Relaxed structures from a DFT study of these cases:
- Al (Fm-3m)
- pseudomorphic Al on Ti(0001)

They can include metastable forms and reference structures, such as a clean host or a free molecule. Learned potentials proposed many of the starting structures, and made any amorphous part.

Whole layers (AlTi8, net moment 1.3 μB), relaxed in r2SCAN+rVV10 with the first 2 atoms held:
9
Lattice="2.928 0 0 1.464 2.5357 0 0 0 38.2" pbc="T T F"
Ti 0 0 2
Ti 2.928 1.691 4.313
Ti 2.928 0.002 6.681
Ti 2.928 1.694 8.991
Ti 2.928 0.005 11.308
Ti 2.928 1.696 13.611
Ti 2.928 0.007 15.977
Ti 2.928 1.698 18.223
Al 2.928 0.007 20.514

Whole layers (AlTi8, net moment 1.3 μB), relaxed in r2SCAN+rVV10 with the first 2 atoms held:
9
Lattice="2.928 0 0 1.464 2.5357 0 0 0 38.2" pbc="T T F"
Ti 0 0 2
Ti 2.928 1.691 4.313
Ti 0 0 6.679
Ti 2.928 1.691 8.987
Ti 2.928 0.001 11.304
Ti 2.928 1.692 13.602
Ti 2.928 0.001 15.975
Ti 2.928 1.692 18.215
Al 1.464 0.847 20.508

Whole layers (AlTi8, net moment 0.7 μB), relaxed in PBEsol with the first 2 atoms held:
9
Lattice="2.9011 0 0 1.4506 2.5124 0 0 0 37.8489" pbc="T T F"
Ti 0 0 1.982
Ti 2.901 1.675 4.273
Ti 2.901 0.004 6.592
Ti 2.901 1.683 8.889
Ti 2.901 0.011 11.178
Ti 2.901 1.688 13.466
Ti 2.901 0.015 15.802
Ti 2.901 1.691 18.027
Al 1.451 0.853 20.321

Whole layers (AlTi8, net moment 0.6 μB), relaxed in rev-vdW-DF2 with the first 2 atoms held:
9
Lattice="2.9159 0 0 1.458 2.5253 0 0 0 38.0422" pbc="T T F"
Ti 0 0 1.992
Ti 2.916 1.683 4.295
Ti 1.458 2.525 6.628
Ti 2.916 1.683 8.939
Ti 1.458 2.524 11.241
Ti 2.916 1.683 13.542
Ti 1.458 2.524 15.891
Ti 2.916 1.682 18.126
Al 1.458 0.841 20.439

Whole layers (AlTi8, net moment 1.1 μB), relaxed in RPBE with the first 2 atoms held:
9
Lattice="2.9669 0 0 1.4835 2.5694 0 0 0 38.7077" pbc="T T F"
Ti 0 0 2.027
Ti 2.967 1.713 4.37
Ti 1.483 2.569 6.749
Ti 2.967 1.712 9.095
Ti 1.483 2.569 11.444
Ti 2.967 1.712 13.779
Ti 1.483 2.569 16.183
Ti 2.967 1.712 18.452
Al 1.483 0.856 20.781

Whole layers (Al2Ti8, net moment 1.3 μB), relaxed in r2SCAN+rVV10 with the first 2 atoms held:
10
Lattice="2.928 0 0 1.464 2.5357 0 0 0 38.2" pbc="T T F"
Ti 0 0 2
Ti 2.928 1.691 4.313
Ti 0 0 6.678
Ti 2.928 1.691 8.987
Ti 0 0 11.299
Ti 2.928 1.691 13.605
Ti 0 0 15.967
Ti 2.928 1.691 18.205
Al 1.464 0.846 20.486
Al 2.928 1.691 22.771

Whole layers (Al2Ti8, net moment 1.3 μB), relaxed in r2SCAN+rVV10 with the first 2 atoms held:
10
Lattice="2.928 0 0 1.464 2.5357 0 0 0 38.2" pbc="T T F"
Ti 0 0 2
Ti 2.928 1.691 4.313
Ti 1.464 2.531 6.678
Ti 2.928 1.682 8.987
Ti 1.464 2.524 11.298
Ti 2.928 1.676 13.608
Ti 1.464 2.519 15.966
Ti 2.928 1.673 18.206
Al 1.464 0.828 20.51
Al 1.464 2.52 22.826

Whole layers (Al2Ti8, net moment 0.7 μB), relaxed in PBEsol with the first 2 atoms held:
10
Lattice="2.9011 0 0 1.4506 2.5124 0 0 0 37.8489" pbc="T T F"
Ti 0 0 1.982
Ti 2.901 1.675 4.273
Ti 0 0 6.594
Ti 2.901 1.675 8.892
Ti 0 0 11.18
Ti 2.901 1.675 13.477
Ti 0 0 15.801
Ti 2.901 1.675 18.032
Al 1.451 0.838 20.307
Al 2.901 1.675 22.618

Whole layers (Al2Ti8, net moment 0.6 μB), relaxed in rev-vdW-DF2 with the first 2 atoms held:
10
Lattice="2.9159 0 0 1.458 2.5253 0 0 0 38.0422" pbc="T T F"
Ti 0 0 1.992
Ti 2.916 1.683 4.295
Ti 0 0 6.627
Ti 2.916 1.684 8.938
Ti 2.916 0.001 11.236
Ti 2.916 1.685 13.546
Ti 2.916 0.001 15.882
Ti 2.916 1.685 18.125
Al 1.458 0.843 20.413
Al 2.916 1.685 22.747

Whole layers (Al2Ti8, net moment 1.1 μB), relaxed in RPBE with the first 2 atoms held:
10
Lattice="2.9669 0 0 1.4835 2.5694 0 0 0 38.7077" pbc="T T F"
Ti 0 0 2.027
Ti 2.967 1.713 4.37
Ti 0 0 6.749
Ti 2.967 1.713 9.098
Ti 1.483 2.569 11.444
Ti 2.967 1.712 13.787
Ti 1.483 2.569 16.181
Ti 2.967 1.712 18.453
Al 1.483 0.856 20.765
Al 2.967 1.713 23.097

Whole layers (Al3Ti8, net moment 1.3 μB), relaxed in r2SCAN+rVV10 with the first 2 atoms held:
11
Lattice="2.928 0 0 1.464 2.5357 0 0 0 38.2" pbc="T T F"
Ti 0 0 2
Ti 2.928 1.691 4.313
Ti 1.464 2.535 6.678
Ti 2.928 1.688 8.988
Ti 1.464 2.532 11.296
Ti 2.928 1.687 13.613
Ti 1.464 2.532 15.953
Ti 2.928 1.687 18.216
Al 1.464 0.841 20.461
Al 2.928 1.686 22.662
Al 1.464 2.532 24.915

Whole layers (Al3Ti8, net moment 1.4 μB), relaxed in r2SCAN+rVV10 with the first 2 atoms held:
11
Lattice="2.928 0 0 1.464 2.5357 0 0 0 38.2" pbc="T T F"
Ti 0 0 2
Ti 2.928 1.691 4.313
Ti 2.928 0.003 6.677
Ti 2.928 1.696 8.987
Ti 2.928 0.007 11.295
Ti 2.928 1.699 13.61
Ti 2.928 0.009 15.951
Ti 2.928 1.7 18.214
Al 1.464 0.855 20.46
Al 2.928 1.701 22.676
Al 1.464 0.856 24.948

Whole layers (Al3Ti8, net moment 0.7 μB), relaxed in PBEsol with the first 2 atoms held:
11
Lattice="2.9011 0 0 1.4506 2.5124 0 0 0 37.8489" pbc="T T F"
Ti 0 0 1.982
Ti 2.901 1.675 4.273
Ti 0 0 6.59
Ti 2.901 1.675 8.885
Ti 1.451 2.512 11.168
Ti 2.901 1.674 13.47
Ti 1.451 2.512 15.773
Ti 2.901 1.674 18.03
Al 1.451 0.837 20.268
Al 2.902 1.674 22.496
Al 1.451 2.512 24.775

Whole layers (Al3Ti8, net moment 0.6 μB), relaxed in rev-vdW-DF2 with the first 2 atoms held:
11
Lattice="2.9159 0 0 1.458 2.5253 0 0 0 38.0422" pbc="T T F"
Ti 0 0 1.992
Ti 2.916 1.683 4.295
Ti 2.916 0.003 6.626
Ti 2.916 1.689 8.934
Ti 2.916 0.007 11.23
Ti 2.916 1.693 13.546
Ti 2.916 0.01 15.863
Ti 2.916 1.695 18.132
Al 1.458 0.853 20.382
Al 2.916 1.694 22.62
Al 2.916 0.011 24.922

Whole layers (Al3Ti8, net moment 1.1 μB), relaxed in RPBE with the first 2 atoms held:
11
Lattice="2.9669 0 0 1.4835 2.5694 0 0 0 38.7077" pbc="T T F"
Ti 0 0 2.027
Ti 2.967 1.713 4.37
Ti 1.483 2.569 6.749
Ti 2.967 1.712 9.097
Ti 1.483 2.567 11.44
Ti 2.967 1.71 13.791
Ti 1.483 2.567 16.165
Ti 2.967 1.71 18.461
Al 1.483 0.853 20.736
Al 2.967 1.71 22.978
Al 1.483 2.567 25.274

Whole layers (AlTi8, net moment 2.4 μB), relaxed in r2SCAN+rVV10 with the first 2 atoms held:
9
Lattice="2.928 0 0 1.464 2.5357 0 0 0 38.2" pbc="T T F"
Ti 0 0 2
Ti 2.928 1.691 4.313
Ti 0 0 6.679
Ti 2.928 1.69 8.988
Ti 0 0 11.288
Ti 2.928 1.69 13.647
Ti 0 0 15.908
Al 2.928 1.69 18.217
Ti 1.464 2.535 20.462

Whole layers (AlTi8, net moment 0.7 μB), relaxed in r2SCAN+rVV10 with the first 2 atoms held:
9
Lattice="2.928 0 0 1.464 2.5357 0 0 0 38.2" pbc="T T F"
Ti 0 0 2
Ti 2.928 1.691 4.313
Ti 0 0 6.684
Ti 2.928 1.69 8.988
Ti 1.464 2.534 11.292
Ti 2.928 1.689 13.647
Ti 1.464 2.534 15.89
Al 2.928 1.688 18.224
Ti 1.464 0.842 20.468

Whole layers (AlTi8, net moment 1.5 μB), relaxed in PBEsol with the first 2 atoms held:
9
Lattice="2.9011 0 0 1.4506 2.5124 0 0 0 37.8489" pbc="T T F"
Ti 0 0 1.982
Ti 2.901 1.675 4.273
Ti 0 0 6.599
Ti 2.901 1.675 8.893
Ti 2.901 0.001 11.18
Ti 2.901 1.675 13.503
Ti 2.901 0.001 15.754
Al 2.901 1.675 18.049
Ti 2.901 0 20.291

Whole layers (AlTi8, net moment 1.4 μB), relaxed in rev-vdW-DF2 with the first 2 atoms held:
9
Lattice="2.9159 0 0 1.458 2.5253 0 0 0 38.0422" pbc="T T F"
Ti 0 0 1.992
Ti 2.916 1.683 4.295
Ti 0 0 6.633
Ti 2.916 1.683 8.938
Ti 0 0 11.237
Ti 2.916 1.683 13.57
Ti 0 0 15.832
Al 2.916 1.683 18.137
Ti 1.458 2.525 20.393

Whole layers (AlTi8, net moment 2 μB), relaxed in RPBE with the first 2 atoms held:
9
Lattice="2.9669 0 0 1.4835 2.5694 0 0 0 38.7077" pbc="T T F"
Ti 0 0 2.027
Ti 2.967 1.713 4.37
Ti 0 0 6.752
Ti 2.967 1.713 9.099
Ti 0 0 11.435
Ti 2.967 1.713 13.82
Ti 0 0 16.115
Al 2.967 1.713 18.446
Ti 1.483 2.569 20.717
